Relaxed surfaces of VAsAg2Te8Cs4 (P-1)

Miller indices refer to the conventional cell with roughly a = 13.3 Å, b = 8.0 Å, c = 13.3 Å, alpha = 84.0°, beta = 104.5°, gamma = 114.6°. A slab's termination, or an adsorbate's site, needn't be the most stable one. Unless it was free, the lattice is the bulk crystal's, which may come from another functional.

A (001) slab (4 Ag, 2 As, 8 Cs, 16 Te and 2 V atoms), relaxed in r2SCAN+rVV10:
32
Lattice="7.9592 0 0 2.3136 12.109 0 0 0 26.0938" pbc="T T F"
Cs 3.643 4.469 8.14
Cs 9.242 10.659 8.147
Te 3.157 0.6 8.316
Te 7.436 2.417 8.317
Te 8.345 6.944 8.315
Te 4.559 8.18 8.311
As 1.317 1.508 9.856
Ag 7.796 4.793 9.908
V 6.45 7.561 9.851
Ag 5.11 10.333 9.9
Te 1.908 3.493 11.407
Te 5.682 5.67 11.368
Te 7.215 9.452 11.369
Te 3.043 11.631 11.407
Cs 5.297 1.512 11.452
Cs 2.474 7.568 11.516
Cs 1.315 1.511 14.642
Cs 6.452 7.564 14.578
Te 5.883 3.501 14.687
Te 1.71 5.68 14.725
Te 3.243 9.462 14.725
Te 7.018 11.638 14.687
As 5.295 1.514 16.238
Ag 3.816 4.798 16.194
V 2.476 7.57 16.243
Ag 9.089 10.338 16.185
Te 7.135 0.605 17.776
Te 3.455 2.423 17.777
Te 4.367 6.951 17.783
Te 8.54 8.188 17.779
Cs 7.643 4.472 17.947
Cs 5.282 10.663 17.954

A (001) slab (4 Ag, 2 As, 8 Cs, 16 Te and 2 V atoms), relaxed in r2SCAN+rVV10:
32
Lattice="7.9592 0 0 2.3136 12.109 0 0 0 26.077" pbc="T T F"
Cs 6.459 7.67 8.102
Cs 1.317 1.542 8.167
Te 5.843 3.512 8.318
Te 1.693 5.699 8.318
Te 3.123 9.448 8.261
Te 7.077 11.674 8.321
Ag 3.76 4.796 9.841
V 2.439 7.585 9.813
As 5.297 1.542 9.864
Ag 9.117 10.379 9.905
Te 4.407 7.005 11.288
Te 7.215 0.669 11.403
Te 3.405 2.411 11.394
Te 8.49 8.19 11.391
Cs 5.112 10.698 11.449
Cs 7.663 4.515 11.528
Cs 2.61 7.594 14.549
Cs 5.161 1.411 14.628
Te 1.783 3.919 14.686
Te 6.867 9.698 14.683
Te 3.058 11.44 14.674
Te 5.866 5.104 14.788
Ag 1.156 1.73 16.172
Ag 6.513 7.313 16.236
As 4.975 10.567 16.213
V 7.834 4.524 16.264
Te 3.196 0.435 17.756
Te 7.15 2.661 17.816
Te 8.58 6.41 17.759
Te 4.43 8.597 17.759
Cs 8.956 10.567 17.91
Cs 3.814 4.439 17.975

A (01-1) slab (8 Ag, 4 As, 16 Cs, 32 Te and 4 V atoms), relaxed in r2SCAN+rVV10:
64
Lattice="13.3604 0 0 -6.672 14.6402 0 0 0 27.6928" pbc="T T F"
Cs -1.101 4.175 8.297
Cs 1.073 11.45 8.41
Te 7.083 0.571 8.633
Te -0.515 7.983 8.622
Cs 5.716 4.146 8.739
Te 5.996 7.934 8.713
Cs 7.57 11.569 8.651
Te 0.734 0.766 8.834
Te 2.171 5.247 9.918
Te -2.233 12.467 10.069
Te 9.143 5.199 10.274
Te 4.22 12.669 10.25
Ag 3.903 7.27 10.538
Ag 8.857 0.076 10.646
As 7.54 7.216 10.638
Ag -2.225 7.299 10.638
V 0.847 7.27 10.611
As 12.443 0.041 10.66
Ag -3.934 14.504 10.718
V -0.867 14.511 10.682
Te 9.084 9.227 11.14
Te 10.857 2.05 11.182
Te 2.244 9.284 11.288
Te 4.447 1.884 11.365
Te 5.892 6.484 12.484
Te -0.522 6.557 12.635
Te -6.022 13.85 12.551
Te 0.569 13.868 12.675
Cs 0.903 3.033 12.805
Cs -0.909 10.405 12.976
Cs 5.769 10.361 13.035
Cs 7.521 3.135 13.221
Cs 9.11 7.445 14.472
Cs 4.18 0.175 14.717
Cs 10.862 0.219 14.658
Cs 2.368 7.547 14.888
Te -3.97 11.352 15.017
Te 3.793 4.023 15.058
Te 2.621 11.37 15.142
Te 10.739 4.096 15.209
Te -1.176 8.696 16.328
Te 1.027 1.297 16.405
Te 5.774 8.53 16.511
Te 7.547 1.353 16.553
As 4.188 10.539 17.033
Ag 7.774 10.504 17.047
V -2.534 10.709 17.011
Ag 0.532 10.716 16.975
V 2.423 3.31 17.082
Ag 5.496 3.281 17.055
As 9.091 3.364 17.054
Ag -0.632 3.31 17.155
Te 7.488 5.381 17.419
Te 5.74 12.551 17.443
Te -1.168 12.753 17.623
Te 1.099 5.333 17.775
Te 2.537 9.814 18.859
Te 10.635 2.646 18.98
Cs -2.445 6.434 18.954
Cs 2.389 13.651 19.042
Te 3.786 2.597 19.071
Te -3.812 10.009 19.06
Cs -4.475 13.77 19.283
Cs 4.372 6.405 19.396

A (011) slab (8 Ag, 4 As, 16 Cs, 32 Te and 4 V atoms), relaxed in r2SCAN+rVV10:
64
Lattice="13.3604 0 0 0.0545 14.6955 0 0 0 27.6191" pbc="T T F"
Cs 9.385 8.495 8.313
Cs 7.263 1.164 8.365
Te 7.913 12.051 8.524
Te 8.792 4.706 8.569
Cs 0.739 1.087 8.651
Cs 2.655 8.431 8.676
Te 2.41 4.621 8.755
Te 1.032 11.998 8.798
Te 10.527 0.083 9.997
Te 6.171 7.43 10.099
Te 12.588 7.379 10.171
Te 4.13 0.026 10.323
Ag 10.572 5.312 10.549
As 0.79 5.376 10.604
Ag 4.453 5.361 10.623
V 7.512 5.352 10.634
Ag 6.183 12.589 10.565
V 9.258 12.692 10.553
Ag 12.301 12.741 10.596
As 2.591 12.738 10.7
Te 12.594 3.396 11.164
Te 4.127 10.729 11.239
Te 10.651 10.651 11.153
Te 6.132 3.309 11.259
Te 2.394 6.189 12.467
Te 0.92 13.529 12.536
Te 8.943 5.953 12.636
Te 7.883 13.29 12.583
Cs 2.52 2.363 12.92
Cs 7.604 9.481 13.022
Cs 0.768 9.622 12.967
Cs 9.224 2.041 13.107
Cs 4.191 12.655 14.512
Cs 5.811 5.215 14.597
Cs 12.647 5.074 14.653
Cs 10.895 12.332 14.699
Te 5.532 1.405 15.036
Te 4.472 8.742 14.983
Te 12.495 1.166 15.083
Te 11.021 8.507 15.152
Te 9.287 3.966 16.38
Te 7.283 11.386 16.36
Te 2.763 4.045 16.466
Te 0.821 11.3 16.455
As 10.824 1.957 16.919
Ag 1.114 1.954 17.023
V 5.902 9.344 16.985
Ag 8.962 9.334 16.996
As 12.625 9.319 17.015
V 4.157 2.004 17.067
Ag 7.232 2.107 17.054
Ag 2.843 9.384 17.07
Te 9.285 14.67 17.296
Te 0.827 7.317 17.448
Te 7.244 7.265 17.52
Te 2.888 14.613 17.622
Te 12.383 2.697 18.822
Cs 10.76 6.264 18.943
Te 11.005 10.075 18.864
Te 4.623 9.989 19.05
Cs 12.675 13.609 18.968
Te 5.502 2.644 19.095
Cs 4.03 6.2 19.306
Cs 6.152 13.531 19.254

A (013) slab (12 Ag, 6 As, 24 Cs, 48 Te and 6 V atoms), relaxed in r2SCAN+rVV10 with the first 40 atoms held:
96
Lattice="13.3604 0 0 -6.5794 25.177 0 0 0 27.8306" pbc="T T F"
Te 11.145 6.668 11.849
Te 4.302 6.449 11.933
Te -4.137 19.073 11.852
Te 2.251 19.276 11.884
Te -0.846 24.634 12.238
Te 1.205 11.808 12.288
Te 7.592 12.011 12.32
Te 5.671 24.415 12.322
Te 5.967 16.853 13.197
Te 0.593 4.115 13.294
Te 7.418 4.16 13.268
Te -0.446 16.663 13.324
Cs -2.471 10.264 13.418
Cs -4.071 22.653 13.436
Cs 4.274 9.915 13.525
Cs 2.53 22.72 13.486
V -0.811 6.143 13.893
Ag 9.465 6.059 13.898
Ag 2.261 6.171 13.934
Ag -2.168 18.696 13.896
V 0.903 18.724 13.938
Ag 3.988 18.808 13.933
As 7.586 18.752 13.865
As 5.867 6.115 13.965
Cs 10.923 2.146 14.344
Cs 9.179 14.952 14.306
Cs 4.164 2.214 14.394
Cs 2.563 14.603 14.412
Te 0.539 8.204 14.506
Te -0.5 20.751 14.537
Te 7.486 8.013 14.633
Te 6.035 20.707 14.563
Te 7.781 0.451 15.508
Te 5.861 12.856 15.511
Te -1.113 13.059 15.543
Te 0.939 0.233 15.592
Te 11.202 5.591 15.947
Te -4.21 18.417 15.897
Te 4.229 5.794 15.979
Te 2.308 18.199 15.981
Te 12.156 0.235 8.199
Te 1.252 12.777 8.173
Te -0.791 25.122 8.242
Te 7.64 12.531 8.311
Te -4.021 22.982 9.627
Te 3.978 10.336 9.67
Te -2.55 10.362 9.667
Te 2.904 22.934 9.672
Cs -0.67 3.602 9.772
Cs 0.695 16.157 9.774
Cs 5.935 3.332 9.91
Cs 7.518 15.921 9.905
Ag -0.494 12.287 10.203
V 2.585 12.363 10.23
Ag -6.028 24.939 10.227
As -2.425 24.913 10.188
Ag 1.222 25.01 10.228
As 9.232 12.297 10.279
Ag 5.605 12.436 10.26
V 4.27 24.968 10.261
Cs -0.643 21.37 10.425
Cs 0.874 8.491 10.61
Cs 7.473 8.597 10.624
Cs 5.947 20.963 10.727
Te 2.606 1.703 10.844
Te 9.499 1.893 10.81
Te 3.9 14.495 10.779
Te -2.538 14.226 10.93
Te 2.63 10.641 16.901
Te 3.954 22.974 17.021
Te -2.513 23.164 16.986
Cs 7.506 3.904 17.104
Te 9.553 10.372 17.052
Cs 5.98 16.27 17.207
Cs -0.781 16.376 17.22
Cs 0.736 3.497 17.406
Ag 7.848 12.431 17.571
V -2.493 12.504 17.6
Ag 0.587 12.58 17.628
As 4.221 12.57 17.552
Ag 5.651 25.033 17.602
As -4.062 25.131 17.643
Ag -0.459 25.104 17.604
V 2.603 25.075 17.57
Cs 5.935 8.946 17.926
Cs 7.518 21.534 17.921
Cs -0.603 8.71 18.056
Cs 0.763 21.265 18.058
Te 4.114 1.885 18.203
Te 10.549 1.933 18.159
Te 2.643 14.505 18.163
Te 9.475 14.531 18.16
Te 5.813 12.336 19.52
Te 1.297 24.631 19.632
Te -5.696 24.922 19.589
Te -1.159 12.089 19.658
